Relaxed crystal structures

Zn2FeTa2O8 (C2/c), relaxed in r2SCAN+U+rVV10:
{"group": "C2/c", "cell": {"a": 19.084, "b": 5.913, "c": 5.183, "beta": 89.27}, "sites": [["Zn", "8f", 0.2208, 0.1528, 0.2607], ["Fe", "4e", 0, 0.1484, 0.25], ["Ta", "8f", 0.116, 0.3396, 0.764], ["O", "8f", 0.0598, 0.1259, 0.9193], ["O", "8f", 0.0709, 0.389, 0.4315], ["O", "8f", 0.1814, 0.399, 0.0602], ["O", "8f", 0.193, 0.1445, 0.632]]}

FeTa2O6 (P42/mnm), relaxed in r2SCAN+U+rVV10:
{"group": "P4_2/mnm", "cell": {"a": 4.755, "c": 9.189}, "sites": [["Fe", "2a", 0, 0, 0], ["Ta", "4e", 0, 0, 0.3308], ["O", "4f", 0.3109, 0.3109, 0], ["O", "8j", 0.2933, 0.2933, 0.3205]]}

FeTaO4 (P2/c), relaxed in r2SCAN+U+rVV10:
{"group": "P2/c", "cell": {"a": 5.109, "b": 4.917, "c": 5.458, "beta": 105.33}, "sites": [["Fe", "2f", 0.5, 0.6694, 0.25], ["Ta", "2e", 0, 0.1856, 0.25], ["O", "4g", 0.2354, 0.0312, 0.6046], ["O", "4g", 0.252, 0.4728, 0.4037]]}

FeTaO4 (P2/c), relaxed in r2SCAN+U+rVV10:
{"group": "P2/c", "cell": {"a": 5.428, "b": 5.428, "c": 5.695, "beta": 118.39}, "sites": [["Fe", "2f", 0.5, 0.6192, 0.25], ["Ta", "2e", 0, 0.136, 0.25], ["O", "4g", 0.1988, 0.124, 0.6563], ["O", "4g", 0.2936, 0.3719, 0.3403]]}

FeTaO4 (C2/m), relaxed in r2SCAN+U+rVV10:
{"group": "C2/m", "cell": {"a": 12.521, "b": 3.836, "c": 6.659, "beta": 107.55}, "sites": [["Fe", "4i", 0.197, 0, 0.3064], ["Ta", "4i", 0.1042, 0, 0.7234], ["O", "4i", 0.137, 0, 0.0084], ["O", "4i", 0.2567, 0, 0.6489], ["O", "4i", 0.0548, 0, 0.3692], ["O", "4i", 0.3664, 0, 0.3005]]}

FeTaO4 (P2/c), relaxed in r2SCAN+U+rVV10:
{"group": "P2/c", "cell": {"a": 4.643, "b": 5.612, "c": 5, "beta": 90.22}, "sites": [["Fe", "2e", 0, 0.1654, 0.25], ["Ta", "2f", 0.5, 0.6789, 0.25], ["O", "4g", 0.2746, 0.3881, 0.4227], ["O", "4g", 0.768, 0.1148, 0.5839]]}

FeTaO4 (P-1), relaxed in r2SCAN+U+rVV10:
{"group": "P-1", "cell": {"a": 3.652, "b": 5.273, "c": 6.684, "alpha": 88.29, "beta": 89.83, "gamma": 77.2}, "sites": [["Fe", "2i", 0.1844, 0.2217, 0.3921], ["Ta", "2i", 0.164, 0.243, 0.8681], ["O", "2i", 0.2134, 0.4036, 0.1281], ["O", "2i", 0.2478, 0.4184, 0.6252], ["O", "2i", 0.2525, 0.9453, 0.6452], ["O", "2i", 0.281, 0.8986, 0.0965]]}

Fe3TaO7 (R-3m), relaxed in r2SCAN+U+rVV10:
{"group": "R-3m", "cell": {"a": 5.961, "c": 29.02}, "sites": [["Fe", "3a", 0, 0, 0], ["Fe", "9e", 0.5, 0, 0], ["Fe", "6c", 0, 0, 0.2287], ["Ta", "6c", 0, 0, 0.4255], ["O", "6c", 0, 0, 0.295], ["O", "18h", 0.175, 0.825, 0.037], ["O", "18h", 0.4934, 0.5066, 0.1196]]}

Fe3TaO7 (C2/m), relaxed in r2SCAN+U+rVV10:
{"group": "C2/m", "cell": {"a": 10.371, "b": 5.963, "c": 9.564, "beta": 100.39}, "sites": [["Fe", "2a", 0, 0, 0], ["Fe", "2b", 0, 0.5, 0], ["Fe", "4e", 0.25, 0.25, 0], ["Fe", "4i", 0.7207, 0, 0.3232], ["Ta", "4i", 0.3804, 0, 0.2834], ["O", "4i", 0.6865, 0, 0.1184], ["O", "4i", 0.1948, 0, 0.1144], ["O", "8j", 0.9312, 0.2621, 0.1134], ["O", "4i", 0.5544, 0, 0.3648], ["O", "8j", 0.8149, 0.7398, 0.3684]]}

FeTaO4 (P21/c), relaxed in r2SCAN+U+rVV10:
{"group": "P2_1/c", "cell": {"a": 6.078, "b": 4.92, "c": 9.525, "beta": 89.86}, "sites": [["Fe", "4e", 0.1232, 0.9097, 0.86], ["Ta", "4e", 0.6375, 0.8974, 0.8687], ["O", "4e", 0.1259, 0.2176, 0.0176], ["O", "4e", 0.6202, 0.2097, 0.0182], ["O", "4e", 0.1332, 0.9009, 0.2367], ["O", "4e", 0.6161, 0.9014, 0.2399]]}

Fe2O3 (C2/m), relaxed in r2SCAN+U+rVV10:
{"group": "C2/m", "cell": {"a": 5.505, "b": 2.95, "c": 6.52, "beta": 93.81}, "sites": [["Fe", "4i", 0.3638, 0, 0.7844], ["O", "2a", 0, 0, 0], ["O", "4i", 0.3286, 0, 0.3227]]}

Fe4Ta2O9 (C2), relaxed in r2SCAN+U+rVV10:
{"group": "C2", "cell": {"a": 9.032, "b": 5.231, "c": 14.216, "beta": 90.72}, "sites": [["Fe", "4c", 0.1627, 0, 0.0581], ["Fe", "4c", 0.1682, 0.9892, 0.5582], ["Fe", "4c", 0.1693, 0.0021, 0.7647], ["Fe", "4c", 0.1705, 0.0019, 0.2645], ["Ta", "4c", 0.0005, 0.508, 0.893], ["Ta", "4c", 0.0053, 0.49, 0.3931], ["O", "2a", 0, 0.207, 0], ["O", "2b", 0, 0.7628, 0.5], ["O", "4c", 0.0077, 0.166, 0.6697], ["O", "4c", 0.011, 0.8278, 0.1663], ["O", "4c", 0.1404, 0.6353, 0.0004], ["O", "4c", 0.141, 0.3368, 0.502], ["O", "4c", 0.1537, 0.6803, 0.661], ["O", "4c", 0.1605, 0.3301, 0.1647], ["O", "4c", 0.1706, 0.6415, 0.3359], ["O", "4c", 0.1745, 0.366, 0.8367]]}
